Relaxed point defects in Ho2Se3O9 (P63/m)

Each is one defect in a periodic cell, named by the atoms that it adds and removes. Nearby atoms may have rearranged, and its site needn't be the most stable one. Unless it was free, the lattice is the bulk crystal's, which may come from another functional.

One O vacancy (Ho12O53Se18, charge +2), loosely relaxed in r2SCAN:
83
Lattice="8.5261 0 -8.1026 -4.2631 7.3838 -8.1026 4.2631 7.3838 8.1026" pbc="T T T"
O 6.677 5.414 -11.588
O 1.387 6.209 -11.532
Se 5.632 5.432 -10.27
O 0.766 8.427 -10.263
O 5.238 3.757 -10.156
Se 1.917 7.122 -10.231
Se 5.238 9.599 -10.142
O 6.893 10.079 -10.109
O 6.675 5.616 -8.943
O 1.33 6.341 -8.854
O 4.612 10.36 -8.775
Ho -0.092 9.361 -8.448
Ho 8.455 5.052 -7.929
Ho 0.065 4.912 -7.778
Ho 4.183 12.224 -7.732
O 6.225 1.928 -7.452
O 8.002 11.872 -7.46
O -1.644 8.41 -7.355
O 3.906 4.196 -7.223
O 7.364 8.634 -7.161
O 1.621 9.266 -7.21
O 7.817 3.635 -6.207
Se 7.195 2.015 -6.082
O 1.65 4.863 -6.057
O -0.569 6.406 -6.054
O 5.743 12.055 -6.112
Se 7.395 12.59 -6.059
Se 3.332 5.24 -6.029
O 7.802 6.288 -6.024
Se -1.909 7.48 -5.953
Se 6.69 7.636 -5.99
Se 2.8 9.286 -5.995
O 3.243 10.953 -6.03
O 6.114 2.249 -4.808
O 7.982 11.611 -4.821
O -1.404 8.541 -4.736
O 3.808 4.49 -4.587
Ho 8.807 4.885 -4.582
O 1.881 9.224 -4.582
O 7.132 8.34 -4.529
Ho 0.077 4.912 -4.367
Ho 4.206 12.239 -4.341
Ho 4.235 2.513 -3.782
Ho 8.57 9.833 -3.761
Ho -0.001 9.802 -3.685
O 0.598 2.954 -3.549
O 9.926 6.302 -3.475
O 2.365 12.892 -3.396
O 8.929 3.212 -3.298
O 4.734 10.481 -3.228
O 1.281 6.19 -3.119
Se 0.967 2.206 -2.092
O 9.289 8.423 -2.057
O 0.837 11.204 -2.073
O 2.688 2.434 -2.032
Se 10.353 7.085 -2.025
O 0.547 8.426 -1.953
Se 5.375 9.572 -1.956
O 7.039 10.028 -2.027
Se 1.403 12.842 -2.013
Se 1.832 7.265 -1.945
O 5.085 3.716 -1.831
Se 4.882 5.184 -1.056
O 0.49 3.345 -0.945
O 9.599 6.117 -0.873
O 2.519 12.751 -0.755
O 4.9 10.43 -0.584
O 1.525 6.413 -0.509
O 6.351 5.483 -0.38
Ho 8.6 9.854 -0.327
Ho -0.004 9.978 -0.282
O 3.954 4.294 0.376
O 7.26 8.386 0.55
O 1.923 9.498 0.553
O 1.754 4.774 1.848
Se 3.394 5.206 1.881
Se 6.724 7.609 1.942
Se 2.901 9.416 1.924
O 7.857 6.31 2.033
O 3.406 11.064 2.024
O 3.962 4.207 3.06
O 7.291 8.597 3.185
O 1.8 9.335 3.198

One Ho vacancy (Ho11O54Se18, charge -3), loosely relaxed in r2SCAN:
83
Lattice="8.5261 0 -8.1026 -4.2631 7.3838 -8.1026 4.2631 7.3838 8.1026" pbc="T T T"
O 4.722 10.523 -11.46
O 6.697 5.505 -11.281
O 1.437 6.082 -11.35
Se 5.209 5.553 -10.436
O 4.997 3.798 -10.197
O 0.671 8.299 -10.151
Se 5.306 9.614 -10.184
O 6.987 10.058 -10.183
Se 1.885 7.085 -10.061
O 5.528 6.148 -8.945
O 4.788 10.468 -8.814
O 1.363 6.222 -8.702
Ho 4.264 12.303 -7.827
Ho 0.007 4.923 -7.608
O 1.944 9.349 -7.592
O 7.984 11.8 -7.602
O 5.907 1.886 -7.304
O 3.592 4.138 -7.301
O -1.13 8.423 -7.301
O 7.215 8.712 -7.299
Se 2.877 9.352 -6.192
Se 7.515 12.587 -6.192
Se 7.073 1.945 -6.071
Se 6.674 7.672 -6.07
O 3.351 11.016 -6.092
O 5.838 12.16 -6.094
Se 3.24 5.147 -6.007
Se -1.813 7.608 -6.004
O 7.305 3.599 -5.898
O 1.555 4.817 -5.881
O -0.675 6.321 -5.886
O 7.984 6.637 -5.897
O 8.151 11.62 -4.961
O 1.734 9.281 -4.949
O 6.117 1.586 -4.697
O 3.862 4.308 -4.681
O -1.395 8.569 -4.68
O 6.844 8.676 -4.694
Ho 8.52 4.922 -4.634
Ho 4.266 12.306 -4.371
Ho 0 4.924 -4.082
Ho 4.323 2.387 -3.767
Ho 8.439 9.827 -3.769
Ho 0.032 9.935 -3.766
O 6.741 5.412 -3.359
O 9.836 6.22 -3.366
O 2.541 12.967 -3.252
O 0.411 3.055 -3.167
O 1.409 6.214 -3.16
O 4.557 10.486 -3.244
Se 1.107 1.729 -2.338
Se 2.202 7.482 -2.326
O 2.736 2.417 -2.099
O 5.209 3.684 -2.078
Se 5.67 5.36 -2.077
Se 10.337 7.169 -2.085
O 9.122 8.412 -2.079
O 0.789 8.547 -2.091
O 0.998 11.205 -2.05
Se 5.198 9.594 -1.955
O 6.858 10.033 -2.049
Se 1.454 12.86 -1.957
O 0.435 1.702 -0.845
O 2.552 6.914 -0.831
O 6.677 5.377 -0.714
O 9.848 6.288 -0.722
O 4.718 10.483 -0.598
O 2.47 12.829 -0.604
Ho 4.224 2.435 -0.383
Ho 0.034 9.838 -0.382
Ho 8.525 9.882 -0.382
O 7.117 8.397 0.498
O 3.917 4.176 0.782
O 1.793 9.598 0.797
Se 6.663 7.596 1.906
Se 3.296 5.152 2.025
O 7.872 6.359 2.007
Se 2.844 9.395 2.09
O 1.75 4.527 2.211
O 3.403 11.019 2.216
O 7.176 8.631 3.139
O 4.097 4.496 3.388
O 1.808 9.275 3.417

One Ho vacancy (Ho11O54Se18, charge -2, atomic moments summing to 0.8 μB), loosely relaxed in r2SCAN:
83
Lattice="8.5261 0 -8.1026 -4.2631 7.3838 -8.1026 4.2631 7.3838 8.1026" pbc="T T T"
O 4.738 10.525 -11.467
O 6.717 5.505 -11.27
O 1.447 6.086 -11.349
Se 5.241 5.506 -10.431
O 5.027 3.785 -10.191
O 0.67 8.304 -10.152
Se 5.31 9.62 -10.185
O 6.998 10.056 -10.185
Se 1.888 7.091 -10.062
O 5.523 6.148 -8.944
O 4.8 10.478 -8.817
O 1.366 6.228 -8.705
Ho 4.264 12.303 -7.818
Ho 0.006 4.923 -7.636
O 7.999 11.816 -7.556
O 1.949 9.334 -7.548
O 5.921 1.883 -7.323
O 3.6 4.134 -7.317
O -1.132 8.435 -7.315
O 7.207 8.703 -7.318
Se 2.89 9.349 -6.153
Se 7.512 12.604 -6.15
Se 7.087 1.947 -6.088
Se 6.67 7.661 -6.088
O 3.355 11.013 -6.074
O 5.841 12.166 -6.077
Se 3.249 5.137 -6.019
Se -1.811 7.622 -6.015
O 7.307 3.601 -5.912
O 1.556 4.821 -5.897
O -0.682 6.321 -5.901
O 7.985 6.635 -5.91
O 1.754 9.274 -4.899
O 8.148 11.644 -4.909
O 6.128 1.577 -4.718
O 3.85 4.289 -4.69
O -1.376 8.569 -4.688
O 6.829 8.672 -4.716
Ho 8.52 4.921 -4.639
Ho 4.266 12.307 -4.36
Ho 0.001 4.923 -4.159
Ho 4.361 2.379 -3.781
Ho 8.414 9.797 -3.782
Ho 0.017 9.973 -3.781
O 6.738 5.4 -3.366
O 9.831 6.228 -3.375
O 2.532 12.975 -3.254
O 0.404 3.072 -3.16
O 1.408 6.201 -3.155
O 4.552 10.479 -3.242
Se 1.13 1.783 -2.329
Se 2.148 7.475 -2.315
O 2.731 2.447 -2.091
O 5.206 3.674 -2.083
Se 5.673 5.352 -2.079
Se 10.33 7.167 -2.088
O 9.115 8.416 -2.085
O 0.773 8.529 -2.081
O 6.863 10.032 -2.051
O 0.993 11.202 -2.053
Se 5.202 9.591 -1.958
Se 1.449 12.86 -1.961
O 0.436 1.701 -0.84
O 2.562 6.914 -0.824
O 6.68 5.361 -0.717
O 9.835 6.291 -0.727
O 4.721 10.474 -0.599
O 2.463 12.829 -0.609
Ho 4.275 2.437 -0.367
Ho 8.502 9.835 -0.365
Ho 0.006 9.884 -0.361
O 7.1 8.401 0.541
O 3.911 4.19 0.757
O 1.786 9.587 0.782
Se 6.651 7.587 1.944
Se 3.284 5.161 2.001
O 7.867 6.358 2.024
Se 2.831 9.39 2.079
O 1.742 4.529 2.186
O 3.401 11.015 2.202
O 7.157 8.616 3.189
O 4.093 4.508 3.362
O 1.798 9.291 3.409

One interstitial O atom (Ho12O55Se18, charge -2), loosely relaxed in r2SCAN:
85
Lattice="8.5261 0 -8.1026 -4.2631 7.3838 -8.1026 4.2631 7.3838 8.1026" pbc="T T T"
O 6.72 5.347 -11.384
O 1.394 6.288 -11.443
O 6.949 10.017 -10.297
Se 5.294 9.599 -10.229
O 5.131 3.753 -10.082
Se 5.646 5.403 -10.09
Se 1.854 7.174 -10.073
O 0.628 8.365 -10.005
O 4.811 10.527 -8.898
O 1.408 6.157 -8.798
O 6.64 5.448 -8.734
Ho -0.004 9.835 -8.051
Ho -0.038 4.937 -7.781
Ho 8.557 4.945 -7.781
Ho 4.265 12.264 -7.78
O -1.659 8.291 -7.513
O 7.197 8.553 -7.472
O 2.168 9.19 -7.511
O 8.066 11.644 -7.476
O 6.079 1.907 -7.32
O 3.834 4.307 -7.322
O 7.547 3.687 -6.068
O 1.56 4.692 -6.07
O -0.697 6.289 -6.071
O 7.847 6.408 -6.095
Se -2.025 7.458 -6.082
Se 6.665 7.66 -6.146
Se 3.073 9.284 -6.081
O -0.001 9.83 -6.093
O 3.43 11.017 -6.07
O 5.886 12.148 -6.094
Se 7.562 12.548 -6.146
Se 7.117 2.017 -5.991
Se 3.221 5.153 -5.993
O 7.145 8.578 -4.806
O 8.118 11.669 -4.81
O 6.07 2.007 -4.672
O 3.751 4.251 -4.674
O -1.669 8.308 -4.661
O 2.159 9.177 -4.659
Ho -0.017 4.876 -4.379
Ho 8.492 4.964 -4.377
Ho 4.311 12.311 -4.377
Ho -0.004 9.841 -4.133
Ho 8.525 9.844 -3.722
Ho 4.261 2.458 -3.539
O 8.928 3.08 -3.432
O 1.398 6.195 -3.434
O 2.46 12.878 -3.434
O 0.492 3.037 -3.335
O 6.646 5.444 -3.331
O 9.801 6.274 -3.283
O 4.796 10.529 -3.277
O 0.631 8.393 -2.194
O 0.933 11.121 -2.196
Se 1.825 7.173 -2.126
Se 1.399 12.764 -2.126
Se 1.025 2.189 -1.966
Se 5.642 5.397 -1.964
Se 10.381 7.174 -1.986
O 9.211 8.446 -1.979
Se 5.286 9.571 -1.984
O 6.972 9.95 -1.977
O 2.671 2.649 -1.899
O 5.226 3.738 -1.901
O 1.264 6.287 -0.797
O 2.448 12.715 -0.798
O 0.371 3.084 -0.691
O 6.742 5.518 -0.686
O 9.92 6.29 -0.631
O 4.748 10.406 -0.626
Ho -0.003 9.846 -0.537
Ho 8.527 9.842 -0.25
O 3.733 4.65 0.583
O 1.781 9.345 0.629
O 7.14 8.546 0.781
O 1.528 4.844 2.032
Se 3.208 5.394 2.013
O 7.944 6.385 2.034
Se 2.821 9.327 1.956
O 3.314 10.977 2.009
Se 6.713 7.592 2.109
O 1.785 9.285 3.295
O 3.765 4.661 3.434
O 7.226 8.503 3.43

One interstitial O atom (Ho12O55Se18, charge -1, atomic moments summing to 0.8 μB), loosely relaxed in r2SCAN:
85
Lattice="8.5261 0 -8.1026 -4.2631 7.3838 -8.1026 4.2631 7.3838 8.1026" pbc="T T T"
O 6.735 5.398 -11.364
O 1.44 6.313 -11.386
O 6.972 9.964 -10.307
Se 5.293 9.617 -10.211
O 5.118 3.789 -10.098
Se 5.626 5.437 -10.095
Se 1.871 7.204 -10.018
O 0.609 8.373 -9.99
O 4.887 10.581 -8.881
O 6.599 5.474 -8.72
O 1.395 6.215 -8.734
Ho -0.027 9.719 -8.166
Ho -0.055 4.919 -7.786
Ho 8.5 4.95 -7.777
Ho 4.345 12.35 -7.797
O -1.777 8.383 -7.462
O 7.199 8.551 -7.478
O 2.132 9.42 -7.49
O 8.09 11.659 -7.494
O 6.065 1.935 -7.306
O 3.803 4.312 -7.313
Se 7.619 12.583 -6.162
O 7.539 3.702 -6.054
O 1.52 4.721 -6.076
O -0.78 6.31 -6.083
O 7.847 6.421 -6.08
Se -2.113 7.445 -6.085
Se 6.659 7.671 -6.147
O 0.115 9.169 -6.097
Se 3.093 9.42 -6.094
O 3.52 11.102 -6.079
O 5.938 12.219 -6.089
Se 7.107 2.03 -5.983
Se 3.187 5.168 -5.995
O 7.127 8.606 -4.817
O 8.175 11.7 -4.83
O 6.068 2.028 -4.656
O 3.696 4.266 -4.665
O -1.776 8.395 -4.72
O 2.141 9.386 -4.697
Ho -0.037 4.867 -4.381
Ho 8.459 4.983 -4.356
Ho 4.362 12.377 -4.37
Ho -0.008 9.696 -4.015
Ho 8.521 9.866 -3.737
Ho 4.246 2.48 -3.565
O 1.39 6.232 -3.481
O 2.449 12.86 -3.483
O 8.945 3.113 -3.409
O 0.521 3.059 -3.329
O 6.619 5.419 -3.298
O 9.816 6.276 -3.292
O 4.811 10.578 -3.285
O 0.634 8.367 -2.176
O 0.964 11.065 -2.212
Se 1.399 12.723 -2.168
Se 1.835 7.14 -2.129
Se 1.005 2.189 -1.957
Se 10.419 7.222 -2.035
O 9.234 8.477 -2.006
Se 5.286 9.591 -2.008
O 6.975 9.945 -1.992
O 2.669 2.613 -1.879
O 5.218 3.704 -1.872
Se 5.632 5.368 -1.92
O 1.271 6.224 -0.826
O 2.46 12.72 -0.847
O 0.355 3.101 -0.695
O 6.753 5.494 -0.661
O 9.995 6.36 -0.652
O 4.765 10.424 -0.639
Ho 0.003 9.85 -0.507
Ho 8.526 9.865 -0.262
O 1.797 9.324 0.619
O 3.72 4.365 0.667
O 7.141 8.579 0.787
O 1.517 4.824 2.034
Se 3.211 5.22 2.033
O 7.993 6.431 2.027
Se 2.823 9.324 1.957
O 3.292 10.984 2.008
Se 6.729 7.605 2.103
O 1.781 9.267 3.288
O 3.741 4.348 3.376
O 7.221 8.502 3.442

One interstitial Ho atom (Ho13O54Se18, charge +3), loosely relaxed in r2SCAN:
85
Lattice="8.5261 0 -8.1026 -4.2631 7.3838 -8.1026 4.2631 7.3838 8.1026" pbc="T T T"
O 6.764 5.379 -11.277
O 1.271 6.354 -11.288
O 4.669 10.809 -10.727
O 5.154 3.684 -10.1
O 0.717 8.639 -10.114
Se 5.698 5.331 -9.972
Se 1.808 7.316 -9.996
O 6.936 9.692 -10.006
Se 5.256 9.584 -9.74
O 6.699 5.23 -8.609
O 1.173 6.56 -8.633
O 5.107 10.377 -8.199
Ho -0.144 5.038 -7.859
O 3.544 4.538 -7.761
Ho 8.645 4.683 -7.793
O 2.03 9.858 -7.688
O -1.097 8.649 -7.376
O 6.93 8.395 -7.267
O 7.756 11.172 -7.264
O 5.9 2.125 -7.145
Se 3.097 5.178 -6.263
Se 2.788 9.466 -6.253
O 1.432 4.722 -6.209
Se -1.866 7.727 -6.191
O -0.792 6.379 -6.077
O 8.195 6.375 -6.054
O 5.895 12.448 -6.089
Se 7.641 12.418 -6.101
Se 7.119 1.908 -6.003
O 7.828 3.487 -5.985
Se 6.752 7.22 -5.982
Ho 5.939 10.115 -6.024
O 3.744 10.952 -6.048
O 3.76 4.046 -5.196
O 1.67 9.61 -5.026
O 6.981 8.457 -4.759
O -1.505 8.555 -4.763
O 7.755 11.366 -4.77
O 6.304 1.922 -4.534
Ho -0.071 4.892 -4.425
Ho 8.675 4.786 -4.284
Ho 4.144 12.589 -4.274
O 5.091 10.515 -3.868
Ho 4.317 2.521 -3.818
O 6.634 5.479 -3.795
Ho -0.067 9.775 -3.733
Ho 8.623 9.67 -3.574
O 0.451 3.01 -3.457
O 1.464 6.164 -3.536
O 9.825 6.367 -3.338
O 2.388 12.62 -3.142
Se 5.712 5.604 -2.372
Se 5.217 9.765 -2.301
Se 1.104 2.131 -2.172
O 5.067 4.027 -2.215
O 2.715 2.761 -2.136
Se 1.914 6.977 -2.136
O 0.756 8.278 -2.145
Se 10.417 7.168 -1.978
O 6.902 9.871 -2.036
O 0.813 10.965 -1.892
Se 1.196 12.653 -1.938
O 9.181 8.374 -1.836
O 4.601 10.987 -1.337
O 6.898 5.562 -1.165
O 1.284 6.064 -0.867
O 0.485 2.881 -0.784
O 10.034 6.167 -0.671
O 2.073 12.832 -0.51
Ho 4.238 2.722 -0.406
Ho 0.123 9.472 -0.359
Ho 8.441 9.915 -0.218
Ho 8.4 5.061 0.193
O 1.935 9.1 0.696
O 3.974 4.428 0.917
O 7.083 8.616 0.881
O 7.618 6.239 1.94
O 3.26 11.009 1.925
O 1.641 4.665 2.076
Se 6.58 7.638 2.147
Se 2.919 9.331 2.053
Se 3.269 5.231 2.218
O 1.787 9.349 3.309
O 7.333 8.248 3.526
O 3.712 4.358 3.601

O in place of one Ho atom (Ho11O55Se18, charge +1, atomic moments summing to 1.7 μB), loosely relaxed in r2SCAN:
84
Lattice="8.5261 0 -8.1026 -4.2631 7.3838 -8.1026 4.2631 7.3838 8.1026" pbc="T T T"
O 6.493 5.415 -11.767
O 4.782 10.554 -11.421
O 1.32 6.224 -11.234
Se 5.433 5.425 -10.487
O 5.208 3.771 -10.193
O 0.687 8.472 -10.058
Se 5.375 9.673 -10.124
O 7.051 10.136 -10.146
Se 1.892 7.226 -10.011
O 7.865 5.116 -9.265
O 6.567 5.872 -9.135
O 4.857 10.531 -8.759
O 1.457 6.41 -8.601
Ho 0.071 4.956 -7.765
Ho 4.311 12.341 -7.726
O 3.722 4.387 -7.526
O 6.084 1.998 -7.4
O 7.179 8.59 -7.445
O 1.839 9.523 -7.36
O -1.213 8.665 -7.167
O 8.196 11.675 -7.1
Se 7.175 2.03 -6.118
Se 3.281 5.186 -6.111
Se 6.669 7.702 -6.106
Se 2.935 9.388 -6.083
O 1.602 4.761 -5.984
O -0.598 6.359 -6.041
Se -1.787 7.625 -5.975
O 3.435 11.037 -5.983
O 5.883 12.224 -5.973
O 7.476 3.674 -5.92
Se 7.548 12.647 -5.871
O 7.942 6.644 -5.826
O -0.2 11.438 -5.09
O 10.139 9.391 -4.954
O 3.94 4.214 -4.897
O 6.195 1.65 -4.779
O 6.795 8.813 -4.831
O 1.953 9.217 -4.719
O 2.901 1.176 -4.577
Ho 8.55 4.99 -4.459
O -1.317 8.39 -4.547
O 7.998 11.838 -4.451
Ho -0.053 4.851 -4.403
Ho 4.284 12.334 -4.284
Ho 4.492 2.488 -3.751
Ho 8.411 9.787 -3.751
Ho 0.111 9.811 -3.734
O 2.33 12.911 -3.454
O 0.359 2.932 -3.393
O 6.755 5.477 -3.274
O 9.937 6.286 -3.337
O 1.232 6.084 -3.109
O 4.624 10.56 -3.13
Se 1.274 1.824 -2.542
O 2.699 2.646 -2.133
O 5.183 3.789 -2.025
Se 5.701 5.452 -1.971
Se 10.393 7.212 -2.011
O 9.161 8.446 -2.047
O 6.928 9.936 -2.001
O 1.008 11.115 -2.032
Se 1.429 12.8 -2.036
O 0.588 8.328 -1.928
Se 5.235 9.578 -1.91
Se 1.446 6.899 -1.681
O 0.496 1.366 -1.167
O 2.6 12.837 -0.822
O 9.867 6.317 -0.677
O 6.707 5.416 -0.616
O 0.286 5.891 -0.533
O 4.845 10.418 -0.506
Ho 4.287 2.526 -0.29
Ho 8.514 9.858 -0.323
Ho -0.007 9.994 -0.274
O 3.671 4.526 0.427
O 1.909 9.28 0.531
O 7.229 8.627 0.881
Se 3.275 5.116 1.958
Se 2.807 9.361 1.955
O 3.305 11.022 1.984
O 1.65 4.734 2.124
O 7.931 6.433 2.121
Se 6.717 7.644 2.146

O in place of one Ho atom (Ho11O55Se18, charge -1), loosely relaxed in r2SCAN:
84
Lattice="8.5261 0 -8.1026 -4.2631 7.3838 -8.1026 4.2631 7.3838 8.1026" pbc="T T T"
O 6.546 5.428 -11.679
O 4.781 10.6 -11.379
O 1.327 6.184 -11.268
Se 5.531 5.375 -10.37
O 5.247 3.722 -10.157
Se 1.847 7.239 -10.057
O 0.584 8.405 -10.067
Se 5.401 9.668 -10.141
O 7.076 10.157 -10.147
O 6.68 5.753 -9.005
O 4.881 10.444 -8.729
O 1.48 6.379 -8.644
Ho 0.05 5.017 -7.751
Ho 4.337 12.31 -7.775
O 3.697 4.284 -7.484
O 7.234 8.645 -7.397
O 1.776 9.551 -7.428
O -1.194 8.61 -7.18
O 8.236 11.727 -7.168
O 5.872 1.896 -7.147
Se 2.878 9.375 -6.171
Se 3.268 5.171 -6.118
Se 6.703 7.694 -6.088
O 1.579 4.78 -6.004
O -0.624 6.353 -5.992
Se -1.79 7.633 -5.952
O 3.451 11.002 -6.037
O 5.92 12.2 -6.015
Se 7.08 1.996 -5.947
Se 7.578 12.651 -5.911
O 7.252 3.66 -5.786
O 8.039 6.727 -5.804
O 10.164 9.397 -4.955
O -0.139 11.582 -5.009
O 3.876 4.281 -4.829
O 6.808 8.816 -4.8
O 1.92 9.228 -4.78
O 6.165 1.608 -4.554
Ho 8.524 4.967 -4.565
O -1.321 8.446 -4.545
O 8.052 11.818 -4.514
Ho -0.012 4.761 -4.352
Ho 4.302 12.314 -4.343
Ho 8.421 9.77 -3.76
Ho 0.109 9.893 -3.776
Ho 4.319 2.448 -3.741
O 0.4 2.936 -3.427
O 9.97 6.273 -3.401
O 2.414 12.911 -3.431
O 6.767 5.528 -3.29
O 1.274 6.14 -3.186
O 4.62 10.529 -3.182
Se 1.085 1.817 -2.291
O 2.677 2.586 -2.107
O 5.188 3.775 -2.064
Se 10.415 7.184 -2.072
O 9.167 8.41 -2.062
Se 1.444 12.822 -2.061
Se 5.719 5.425 -1.991
O 0.618 8.359 -1.955
O 6.939 10.017 -2.015
O 1.041 11.134 -2.04
Se 5.26 9.617 -1.921
Se 1.517 6.948 -1.767
O -0.493 5.075 -1.134
O 0.321 2.096 -0.877
O 2.545 12.892 -0.783
O 6.75 5.349 -0.652
O 9.923 6.252 -0.746
O 4.815 10.5 -0.557
O 0.46 5.902 -0.54
Ho 4.142 2.586 -0.343
Ho 8.529 9.773 -0.298
Ho 0.015 9.981 -0.281
O 3.702 4.543 0.494
O 1.94 9.272 0.526
O 7.087 8.415 0.594
Se 3.228 5.171 2.004
O 7.942 6.368 2.03
Se 6.692 7.561 2
Se 2.833 9.372 1.957
O 3.293 11.041 1.969
O 1.688 4.542 2.188
O 7.206 8.583 3.235

O in place of one Ho atom (Ho11O55Se18, charge -3), loosely relaxed in r2SCAN:
84
Lattice="8.5261 0 -8.1026 -4.2631 7.3838 -8.1026 4.2631 7.3838 8.1026" pbc="T T T"
O 6.77 5.56 -11.27
Se 5.312 5.577 -10.385
O 5.097 3.812 -10.244
O 0.832 8.319 -10.229
O 6.914 10.21 -10.214
Se 5.265 9.656 -10.092
Se 1.957 7.031 -10.018
O 5.675 6.046 -8.86
O 1.388 6.37 -8.566
O 4.808 10.395 -8.637
Ho 4.232 12.332 -7.81
Ho 0.029 4.945 -7.606
O 1.798 9.541 -7.562
O 7.95 11.924 -7.629
O 6.091 1.929 -7.342
O -1.157 8.459 -7.262
O 7.383 8.719 -7.311
O 3.648 4.025 -7.224
O 9.067 3.921 -6.383
Se 2.771 9.418 -6.201
Se 7.501 12.677 -6.191
Se 6.593 7.789 -6.123
O 3.356 11.039 -6.053
O 5.832 12.227 -6.085
Se 3.31 5.144 -6.001
Se -1.848 7.614 -5.983
Se 7.014 1.869 -5.918
O 1.598 4.956 -5.902
O -0.734 6.308 -5.896
O 7.646 6.499 -5.921
O 3.175 1.461 -5.213
O 6.538 3.349 -5.137
O 8.175 11.698 -4.991
O 6.087 0.883 -4.891
O 1.669 9.373 -4.921
O 6.897 8.74 -4.739
O 3.798 4.375 -4.589
Ho 8.223 4.866 -4.573
O -1.418 8.543 -4.641
Ho 4.266 12.335 -4.357
Ho 0.083 5.002 -4.076
Ho 4.659 2.431 -3.933
Ho 8.486 9.886 -3.821
Ho -0.06 10.026 -3.808
O 9.727 6.24 -3.601
O 2.504 13.078 -3.323
O 6.622 5.626 -3.194
O 4.573 10.494 -3.237
O 8.752 3.193 -3.149
O 1.422 6.349 -3.125
O 5.693 13.301 -3.065
O 0.471 3.236 -2.962
Se 1.26 1.741 -2.743
O 2.888 2.353 -2.397
Se 10.299 7.081 -2.269
Se 2.127 7.615 -2.226
O 9.221 8.441 -2.184
O 0.928 11.327 -2.156
O 5.247 3.665 -2.074
O 0.692 8.671 -2.14
O 6.943 10.111 -2.085
Se 5.292 9.641 -1.96
Se 1.465 12.964 -1.986
Se 5.558 5.365 -1.93
O 0.765 1.182 -1.279
O 9.724 6.183 -0.948
O 2.302 7.072 -0.685
O 2.54 12.818 -0.689
O 6.558 5.339 -0.561
O 4.832 10.53 -0.592
Ho 4.138 2.326 -0.533
Ho 8.654 9.894 -0.425
Ho 0.017 9.988 -0.423
O 7.285 8.305 0.31
O 3.538 4.165 0.509
O 1.864 9.91 0.659
Se 3.072 5.042 1.844
Se 6.793 7.721 1.816
Se 2.851 9.445 1.941
O 7.87 6.378 2.012
O 3.588 10.969 2.243
O 1.745 3.971 2.541
O 4.092 4.543 3.085
O 1.787 9.306 3.243

O in place of one Ho atom (Ho11O55Se18, charge -2, atomic moments summing to 0.9 μB), loosely relaxed in r2SCAN:
84
Lattice="8.5261 0 -8.1026 -4.2631 7.3838 -8.1026 4.2631 7.3838 8.1026" pbc="T T T"
O 6.515 5.464 -11.591
O 4.752 10.581 -11.341
O 1.354 6.107 -11.204
Se 5.326 5.509 -10.337
O 5.144 3.752 -10.129
O 0.579 8.35 -10.062
Se 5.365 9.626 -10.116
O 7.04 10.128 -10.109
Se 1.863 7.199 -10.018
O 6.104 6.016 -8.994
O 4.829 10.385 -8.698
O 1.497 6.384 -8.578
Ho 4.298 12.285 -7.78
Ho 0.09 5.001 -7.641
O 3.686 4.143 -7.274
O 1.63 9.585 -7.323
O 8.182 11.829 -7.344
O -1.325 8.56 -7.21
O 7.343 8.736 -7.249
O 5.936 1.763 -7.15
Se 2.774 9.392 -6.108
O 5.883 12.2 -6.062
Se 3.26 5.143 -5.988
Se 6.706 7.71 -6.049
O 3.429 10.991 -6.018
Se 7.551 12.641 -5.998
Se 7.093 1.913 -5.916
O 1.57 4.781 -5.889
O -0.595 6.409 -5.93
O 7.954 6.601 -5.875
Se -1.824 7.619 -5.909
O 7.151 3.583 -5.705
O 6.898 8.681 -4.66
O 1.86 9.344 -4.683
O 8.042 11.697 -4.702
O 3.872 4.335 -4.64
Ho 8.448 4.928 -4.557
O -1.356 8.551 -4.578
O 6.175 1.462 -4.546
Ho 4.313 12.298 -4.331
Ho -0.073 4.905 -4.162
Ho 4.361 2.411 -3.751
Ho 0.008 10.022 -3.774
Ho 8.5 9.814 -3.713
O 9.907 6.241 -3.45
O 0.357 2.983 -3.394
O 1.518 6.396 -3.444
O 2.46 12.949 -3.382
O 6.741 5.473 -3.227
O 4.641 10.515 -3.158
Se 1.078 1.735 -2.452
O 2.662 2.501 -2.174
Se 10.411 7.106 -2.108
Se 1.851 7.233 -2.063
O 9.248 8.395 -2.062
O 5.187 3.694 -2.026
Se 5.663 5.359 -1.956
O 0.707 8.463 -2.005
O 6.963 10.024 -1.989
O 0.982 11.231 -2.047
Se 1.493 12.888 -2.002
Se 5.297 9.623 -1.879
O 0.127 5.145 -1.523
O 0.347 1.772 -0.989
O 0.891 5.92 -0.843
O 9.869 6.169 -0.804
O 2.603 12.85 -0.733
O 6.656 5.314 -0.588
O 4.858 10.525 -0.519
Ho 4.049 2.506 -0.362
Ho 8.643 9.847 -0.319
Ho 0.051 9.982 -0.287
O 3.572 4.468 0.449
O 7.185 8.352 0.465
O 2.005 9.392 0.537
Se 3.081 5.155 1.923
Se 6.739 7.599 1.904
O 7.933 6.352 2.031
Se 2.885 9.431 1.984
O 3.297 11.106 2.083
O 1.597 4.421 2.191
O 4.063 4.331 3.063
O 7.28 8.665 3.095
O 1.678 9.329 3.154
